Relaxed point defects in Mg8ZnN6 (P63/mcm)

Each is one defect in a periodic cell, named by the atoms that it adds and removes. Nearby atoms may have rearranged, and its site needn't be the most stable one. Unless it was free, the lattice is the bulk crystal's, which may come from another functional.

Li in place of one Zn atom (LiMg48N36Zn5, atomic moments summing to 0.7 μB), loosely relaxed in HSE06:
90
Lattice="8.9121 5.1454 0 0 10.2908 0 0 0 12.1677" pbc="T T T"
N 2.972 1.715 0.003
N 0.001 3.431 0
N 5.94 3.433 0.012
N 2.971 5.146 0
N 0.005 6.861 0.014
N 5.942 10.293 0.001
Mg 1.99 3.448 0.967
Mg 4.924 5.166 0.964
Mg 2.01 6.847 0.965
Mg 7.944 6.819 0.994
Mg 4.965 8.601 0.966
Mg 1.933 10.287 0.992
Mg 7.898 10.29 0.963
Mg 4.964 11.986 0.962
Mg 7.941 13.755 0.954
Li 0.047 0.096 3.041
N 1.986 3.442 3.043
Mg 5.897 3.475 3.044
Zn 2.967 5.139 3.042
N 4.926 5.178 3.042
Mg 0.056 6.837 3.047
N 7.914 6.847 3.042
N 2.017 6.855 3.043
Mg 5.949 6.879 3.04
Mg 2.983 8.587 3.044
N 4.962 8.598 3.042
Mg 8.905 8.561 3.043
N 1.969 10.275 3.043
Zn 5.941 10.285 3.042
N 7.907 10.309 3.042
Mg 2.96 11.996 3.041
N 4.978 12.002 3.043
N 7.901 13.68 3.042
Mg 1.991 3.449 5.119
Mg 4.924 5.166 5.12
Mg 2.009 6.846 5.122
Mg 7.942 6.817 5.09
Mg 4.967 8.601 5.117
Mg 1.932 10.286 5.093
Mg 7.899 10.29 5.122
Mg 4.964 11.985 5.124
Mg 7.944 13.755 5.13
N 2.97 1.714 6.082
N 0 3.43 6.083
N 5.942 3.434 6.071
N 2.972 5.148 6.085
N 0.004 6.86 6.076
N 5.938 6.863 6.088
N 2.975 8.573 6.087
N 5.944 10.292 6.084
N 8.907 15.427 6.088
Mg 0.973 1.687 7.048
Mg 3.946 3.452 7.05
Mg 3.976 10.286 7.049
Mg 1.018 5.14 7.052
Mg 6.952 5.151 7.053
Mg 3.95 6.841 7.06
Mg 0.985 8.595 7.053
Mg 6.923 8.584 7.051
Mg 6.92 11.984 7.052
N 0.982 1.698 9.127
Mg 0.001 3.428 9.128
N 3.955 3.437 9.125
Mg 5.941 3.429 9.128
N 1.002 5.142 9.126
Zn 2.971 5.143 9.126
N 6.943 5.14 9.127
N 3.953 6.845 9.128
Mg 0.001 6.858 9.13
Mg 5.941 6.859 9.126
N 0.983 8.581 9.126
Mg 2.971 8.574 9.128
N 6.926 8.581 9.127
N 3.971 10.288 9.126
Zn 5.94 10.285 9.126
Mg 2.97 12.004 9.124
N 6.925 11.992 9.127
Zn 8.911 15.432 9.126
Mg 0.975 1.686 11.205
Mg 3.945 3.451 11.2
Mg 1.017 5.143 11.201
Mg 6.954 5.149 11.2
Mg 3.951 6.84 11.195
Mg 0.983 8.594 11.199
Mg 6.923 8.586 11.203
Mg 3.976 10.287 11.202
Mg 6.922 11.983 11.203
N 5.94 6.862 12.164
N 2.973 8.574 12.164
N 8.908 15.427 12.165

Li in place of one Zn atom (LiMg48N36Zn5, charge -1), relaxed in HSE06:
90
Lattice="8.9121 5.1454 0 0 10.2908 0 0 0 12.1677" pbc="T T T"
N 5.941 10.29 0.001
Mg 1.992 3.45 0.972
Mg 4.933 5.147 0.971
Mg 1.991 6.848 0.972
Mg 7.958 6.807 1.015
Mg 4.96 8.596 0.975
Mg 1.916 10.295 1.014
Mg 7.901 10.292 0.975
Mg 4.962 11.989 0.975
Mg 7.954 13.779 1.013
N 1.992 3.45 3.042
Zn 2.973 5.15 3.042
N 4.938 5.149 3.042
N 1.99 6.851 3.042
Mg 5.964 6.861 3.041
N 7.929 6.86 3.044
Mg 2.96 8.595 3.044
N 4.955 8.582 3.043
Mg 8.905 8.562 3.044
Li 0 10.288 3.043
N 1.975 10.297 3.043
Zn 5.941 10.291 3.042
N 7.917 10.295 3.042
Mg 2.961 11.992 3.041
N 4.955 12.003 3.043
Mg 8.904 12.024 3.042
Mg 5.961 13.722 3.044
N 7.927 13.731 3.042
Mg 1.992 3.451 5.113
Mg 4.933 5.148 5.112
Mg 1.991 6.846 5.112
Mg 7.959 6.805 5.073
Mg 4.963 8.594 5.11
Mg 1.914 10.296 5.072
Mg 7.901 10.293 5.109
Mg 4.963 11.989 5.11
Mg 7.955 13.779 5.072
N 2.969 1.72 6.094
N 0.005 3.433 6.094
N 5.939 3.434 6.094
N 2.971 5.146 6.086
N 0.005 6.86 6.093
N 5.939 6.857 6.093
N 2.968 8.573 6.09
N -0.001 10.288 6.113
N 5.941 10.289 6.084
Mg 0.975 1.69 7.049
Mg 3.947 6.839 7.05
Mg 6.926 8.581 7.044
Mg 3.97 10.287 7.042
Mg 6.926 11.994 7.041
Mg 3.949 3.448 7.05
Mg 1.013 5.145 7.052
Mg 6.957 5.144 7.051
Mg 0.977 8.595 7.051
N 0.984 1.7 9.126
Mg 0.001 3.428 9.13
N 3.953 3.438 9.126
Mg 5.94 3.429 9.129
N 1.003 5.141 9.127
Zn 2.971 5.144 9.126
N 6.943 5.141 9.128
N 3.954 6.845 9.127
Mg 0.001 6.858 9.126
Mg 5.942 6.858 9.127
N 0.982 8.582 9.127
Mg 2.969 8.573 9.128
N 6.926 8.581 9.127
Zn -0.001 10.289 9.127
N 3.971 10.286 9.125
Zn 5.941 10.288 9.126
Mg 2.971 12.005 9.123
N 6.925 11.992 9.126
Mg 0.977 1.689 11.203
Mg 3.949 3.448 11.201
Mg 1.014 5.143 11.203
Mg 6.957 5.144 11.204
Mg 3.949 6.837 11.203
Mg 0.975 8.597 11.203
Mg 6.926 8.581 11.21
Mg 3.97 10.289 11.209
Mg 6.925 11.993 11.21
N 0 0 12.143
N 2.97 1.72 12.159
N 0.005 3.431 12.159
N 5.939 3.433 12.159
N 2.971 5.145 12.166
N 0.004 6.86 12.158
N 5.939 6.858 12.161
N 2.969 8.573 12.158
